Relaxed surfaces of CsHgHF6 (Cm)

Miller indices refer to the conventional cell with roughly a = 9.1 Å, b = 5.1 Å, c = 6.9 Å, beta = 99.6°. A slab's termination, or an adsorbate's site, needn't be the most stable one. Unless it was free, the lattice is the bulk crystal's, which may come from another functional.

A (20-1) slab (3 Cs, 18 F, 3 H and 3 Hg atoms), relaxed in r2SCAN with the first 9 atoms held:
27
Lattice="4.9106 0 0 2.4553 7.5179 0 0 0 27.3131" pbc="T T F"
F 2.455 0.65 12.184
F 2.455 3.407 12.482
F 2.455 6.771 13.289
H 4.911 0.244 13.461
F 4.911 1.601 13.569
Hg 2.455 1.89 13.663
Cs 4.911 5.061 14.188
F 2.455 0.434 14.916
F 2.455 3.152 15.129
F 4.911 3.002 8.366
F 4.911 5.764 8.502
F 2.455 1.777 9.54
H 2.455 2.761 9.624
F 2.455 4.173 9.762
Hg 4.911 4.309 9.763
Cs 4.911 0.048 10.027
F 4.911 2.911 11.086
F 4.911 5.645 11.166
F 2.455 5.511 16.372
F 4.911 0.76 16.632
F 4.911 4.138 17.526
H 4.911 5.141 17.653
F 4.911 6.482 17.759
Hg 2.455 6.77 17.838
Cs 2.455 2.415 17.986
F 2.455 5.3 19.086
F 4.911 0.55 19.277
